Relaxed structures: Pm-3m KNiF3(100) on F-43m InP(100)

1 cell of KNiF3(100) on 2 of InP(100), with [01-1] along [001]; the film is strained by +4.7% and +4.7% in the plane and −2.2% along its normal. The learned potential PET-MAD placed the film on the substrate, for up to three pairs of terminations. DFT then relaxed up to 6 Å on each side of the interface, with the rest of the substrate held and the rest of the film rigid, and the same atoms of each slab alone.

The interface (30 F, 16 In, 10 K, 10 Ni and 16 P atoms), relaxed in r2SCAN+rVV10:
82
Lattice="4.162 4.162 0 -4.162 4.162 0 0 0 56" pbc="T T F"
In -0.001 0.005 7.429
P 0.001 2.387 7.637
P 0.001 5.946 7.634
In -2.08 6.242 9.189
In 2.078 6.242 9.19
P -2.088 4.161 10.678
P 2.088 4.16 10.678
In 0 0 12.141
In 0 4.162 12.141
P 0 2.081 13.613
P 0 6.243 13.613
In -2.081 2.081 15.084
In 2.081 2.081 15.084
P -2.081 4.162 16.556
P 2.081 4.162 16.556
In 0 0 18.027
In 0 4.162 18.027
P 0 2.081 19.499
P 0 6.243 19.499
In -2.081 2.081 20.97
In 2.081 2.081 20.97
P -2.081 4.162 22.442
P 2.081 4.162 22.442
In 0 0 23.913
In 0 4.162 23.913
P 0 2.096 25.417
P 0 6.23 25.416
In -2.081 2.083 26.934
In 2.082 2.083 26.934
P -2.388 4.165 28.474
P 2.39 4.165 28.474
In 0.001 4.162 28.839
F -2.077 2.092 31.035
F 2.081 2.092 31.035
Ni -2.22 4.173 30.97
F 0.002 4.175 30.975
Ni 2.224 4.173 30.97
F 0.002 0.011 31.252
F -2.002 4.175 32.922
F 2.006 4.175 32.922
K 0.003 2.127 32.955
K 0.002 6.223 32.954
F 0.003 0.014 34.863
F -2.078 2.095 34.888
F 2.084 2.095 34.888
Ni -2.076 4.176 34.875
F 0.003 4.176 34.913
Ni 2.082 4.176 34.875
K 0.003 2.095 36.821
F -2.078 4.176 36.821
F 2.084 4.176 36.821
K 0.003 6.257 36.821
F 0.003 0.014 38.765
F -2.078 2.095 38.765
F 2.084 2.095 38.765
Ni -2.078 4.176 38.765
F 0.003 4.176 38.765
Ni 2.084 4.176 38.765
K 0.003 2.095 40.708
F -2.078 4.176 40.708
F 2.084 4.176 40.708
K 0.003 6.257 40.708
F 0.003 0.014 42.651
F -2.078 2.095 42.651
F 2.084 2.095 42.651
Ni -2.078 4.176 42.651
F 0.003 4.176 42.651
Ni 2.084 4.176 42.651
K 0 2.094 44.554
F -2.08 4.176 44.586
F 2.083 4.175 44.586
K 0 6.255 44.557
F 0.001 0.012 46.504
F -2.08 2.095 46.503
F 2.083 2.095 46.505
Ni -2.079 4.176 46.533
F 0.002 4.174 46.505
Ni 2.082 4.176 46.533
K 0.003 2.093 48.31
K 0.008 6.258 48.311
F -2.084 4.174 48.459
F 2.081 4.178 48.46

The strained slab of Pm-3m KNiF3(100) alone (30 F, 10 K and 10 Ni atoms), relaxed in r2SCAN+rVV10:
50
Lattice="4.162 4.162 0 -4.162 4.162 0 0 0 30.72" pbc="T T F"
F 0.001 0.018 6.635
F -2.079 2.099 6.634
F 2.083 2.099 6.634
F 0.002 4.18 6.635
Ni -2.079 4.18 6.675
Ni 2.083 4.18 6.675
K 0.003 2.098 8.516
K 0.003 6.26 8.516
F -2.079 4.179 8.588
F 2.083 4.179 8.588
F 0.004 0.016 10.527
F -2.077 2.097 10.527
F 2.085 2.097 10.527
Ni -2.077 4.178 10.532
F 0.004 4.178 10.527
Ni 2.085 4.178 10.532
K 0.005 2.096 12.472
F -2.076 4.177 12.472
F 2.086 4.177 12.472
K 0.005 6.258 12.472
F 0.005 0.015 14.415
F -2.076 2.096 14.415
F 2.086 2.096 14.415
Ni -2.076 4.177 14.415
F 0.005 4.177 14.415
Ni 2.086 4.177 14.415
K 0.005 2.096 16.358
F -2.076 4.177 16.358
F 2.086 4.177 16.358
K 0.005 6.258 16.358
F 0.005 0.015 18.302
F -2.076 2.096 18.302
F 2.086 2.096 18.302
Ni -2.076 4.177 18.302
F 0.005 4.177 18.302
Ni 2.086 4.177 18.302
K 0.002 2.096 20.204
F -2.078 4.178 20.236
F 2.085 4.176 20.237
K 0.002 6.257 20.207
F 0.004 0.013 22.154
F -2.078 2.096 22.154
F 2.085 2.096 22.156
Ni -2.077 4.178 22.184
F 0.004 4.176 22.156
Ni 2.084 4.177 22.184
K 0.005 2.095 23.961
K 0.01 6.259 23.962
F -2.082 4.176 24.11
F 2.083 4.18 24.11

The interface (30 F, 16 In, 10 K, 10 Ni and 16 P atoms), relaxed in r2SCAN+rVV10:
82
Lattice="4.162 4.162 0 -4.162 4.162 0 0 0 56" pbc="T T F"
In -0.001 0.005 7.343
P 0.001 5.946 7.548
P 0.001 2.387 7.55
In -2.08 6.242 9.103
In 2.078 6.242 9.104
P -2.088 4.161 10.591
P 2.088 4.16 10.592
In 0 0 12.055
In 0 4.162 12.055
P 0 2.081 13.526
P 0 6.243 13.526
In -2.081 2.081 14.998
In 2.081 2.081 14.998
P -2.081 4.162 16.469
P 2.081 4.162 16.469
In 0 0 17.941
In 0 4.162 17.941
P 0 2.081 19.412
P 0 6.243 19.412
In -2.081 2.081 20.884
In 2.081 2.081 20.884
P -2.081 4.162 22.355
P 2.081 4.162 22.355
In 0 0 23.827
In 0 4.162 23.827
P 0.001 2.087 25.291
P 0.001 6.238 25.294
In -2.077 2.089 26.771
In 2.08 2.089 26.771
P -2.37 4.168 28.329
P 2.374 4.168 28.328
In 0.002 4.185 28.762
F 0.005 4.259 31.058
F 0.007 0.114 31.205
K -2.083 2.167 31.276
K 2.094 2.169 31.278
Ni 0.007 0.101 33.084
F 0.005 2.208 33.099
F -2.047 4.261 33.103
Ni 0.007 4.26 33.078
F 2.061 4.258 33.102
F 0.009 6.316 33.092
F 0.007 0.1 35.032
F 0.008 4.265 35.032
K -2.073 2.183 35.052
K 2.089 2.183 35.053
Ni 0.008 0.102 36.977
F 0.008 2.183 36.977
F -2.073 4.264 36.977
Ni 0.008 4.264 36.977
F 2.089 4.264 36.977
F 0.008 6.345 36.977
F 0.008 0.102 38.921
K -2.073 2.183 38.921
K 2.089 2.183 38.921
F 0.008 4.264 38.921
Ni 0.008 0.102 40.864
F 0.008 2.183 40.864
F -2.073 4.264 40.864
Ni 0.008 4.264 40.864
F 2.089 4.264 40.864
F 0.008 6.345 40.864
F 0.008 0.102 42.807
K -2.073 2.183 42.807
K 2.089 2.183 42.807
F 0.008 4.264 42.807
Ni 0.007 0.103 44.737
F 0.005 2.184 44.746
F -2.074 4.265 44.748
Ni 0.007 4.265 44.735
F 2.087 4.263 44.747
F 0.008 6.345 44.746
F 0.005 0.102 46.671
K -2.072 2.183 46.744
K 2.089 2.188 46.741
F 0.005 4.264 46.672
Ni 0.005 0.103 48.571
Ni 0.006 4.266 48.572
F 0.005 2.184 48.669
F -2.077 4.265 48.668
F 2.086 4.265 48.667
F 0.004 6.347 48.669

The strained slab of Pm-3m KNiF3(100) alone (30 F, 10 K and 10 Ni atoms), relaxed in r2SCAN+rVV10:
50
Lattice="4.162 4.162 0 -4.162 4.162 0 0 0 30.72" pbc="T T F"
F 0.005 0.108 6.591
F 0.005 4.27 6.591
K -2.075 2.187 6.78
K 2.087 2.187 6.78
Ni 0.006 0.107 8.52
Ni 0.006 4.269 8.52
F 0.006 2.188 8.557
F -2.075 4.269 8.557
F 2.087 4.269 8.557
F 0.006 6.351 8.557
F 0.007 0.107 10.478
K -2.073 2.188 10.512
K 2.089 2.188 10.512
F 0.007 4.269 10.477
Ni 0.01 0.107 12.419
F 0.01 2.188 12.419
F -2.071 4.269 12.419
Ni 0.01 4.269 12.419
F 2.091 4.269 12.419
F 0.01 6.35 12.419
F 0.01 0.107 14.362
K -2.071 2.188 14.362
K 2.091 2.188 14.362
F 0.01 4.269 14.362
Ni 0.01 0.107 16.305
F 0.01 2.188 16.305
F -2.071 4.269 16.305
Ni 0.01 4.269 16.305
F 2.091 4.269 16.305
F 0.01 6.35 16.305
F 0.01 0.107 18.249
K -2.071 2.188 18.249
K 2.091 2.188 18.249
F 0.01 4.269 18.249
Ni 0.009 0.108 20.178
F 0.007 2.189 20.187
F -2.072 4.27 20.189
Ni 0.009 4.27 20.176
F 2.089 4.268 20.188
F 0.01 6.35 20.187
F 0.007 0.108 22.112
F 0.007 4.269 22.113
K -2.07 2.188 22.185
K 2.09 2.194 22.182
Ni 0.007 0.109 24.013
Ni 0.008 4.271 24.013
F 0.007 2.189 24.11
F -2.075 4.27 24.109
F 2.088 4.27 24.109
F 0.006 6.352 24.11

The interface (30 F, 16 In, 10 K, 10 Ni and 16 P atoms), relaxed in r2SCAN+rVV10:
82
Lattice="4.162 4.162 0 -4.162 4.162 0 0 0 57.6" pbc="T T F"
P 0.004 6.188 6.802
In -1.606 6.25 8.624
In 1.603 6.253 8.635
P -2.086 4.17 10.036
P 2.081 4.167 10.033
In -0.003 0.025 11.531
In -0.002 4.137 11.527
P 0 2.081 12.996
P 0 6.243 12.996
In -2.081 2.081 14.467
In 2.081 2.081 14.467
P -2.081 4.162 15.938
P 2.081 4.162 15.938
In 0 0 17.41
In 0 4.162 17.41
P 0 2.081 18.881
P 0 6.243 18.881
In -2.081 2.081 20.353
In 2.081 2.081 20.353
P -2.081 4.162 21.825
P 2.081 4.162 21.825
In 0 0 23.296
In 0 4.162 23.296
P 0 2.081 24.767
P 0 6.243 24.767
In -2.067 6.244 26.253
In 2.066 6.244 26.296
P 2.175 4.135 27.789
P -1.987 4.191 27.788
In 0.13 0.454 29.257
In 0.129 3.709 29.257
P -0.678 2.082 30.931
Ni 0.249 2.085 33.121
F -1.812 6.247 33.098
F -3.924 4.119 33.184
F 0.238 4.213 33.183
Ni 0.22 6.247 33.274
F -1.914 2.086 33.361
F 0.332 2.086 35.09
K -1.838 4.181 35.099
K 2.324 4.152 35.099
F 0.153 6.247 35.18
F -1.825 2.086 37.063
Ni 0.259 2.086 37.07
F -3.908 4.171 37.089
F 0.254 4.163 37.09
F -1.834 6.248 37.122
Ni 0.246 6.248 37.105
F 0.254 2.086 39.031
K -1.827 4.167 39.031
K 2.335 4.167 39.031
F 0.254 6.248 39.031
F -1.827 2.086 40.974
Ni 0.254 2.086 40.974
F -3.908 4.167 40.974
F 0.254 4.167 40.974
F -1.827 6.248 40.974
Ni 0.254 6.248 40.974
F 0.254 2.086 42.917
K -1.827 4.167 42.917
K 2.335 4.167 42.917
F 0.254 6.248 42.917
F -1.827 2.086 44.861
Ni 0.254 2.086 44.861
F -3.908 4.167 44.861
F 0.254 4.167 44.861
F -1.827 6.248 44.861
Ni 0.254 6.248 44.861
F 0.253 2.085 46.796
K -1.83 4.166 46.766
K 2.332 4.166 46.763
F 0.252 6.248 46.795
F -1.828 2.084 48.715
Ni 0.253 2.086 48.743
F -3.909 4.167 48.715
F 0.253 4.167 48.712
F -1.828 6.246 48.713
Ni 0.254 6.248 48.742
K -1.822 4.168 50.521
K 2.335 4.165 50.52
F 0.251 2.088 50.669
F 0.248 6.246 50.669
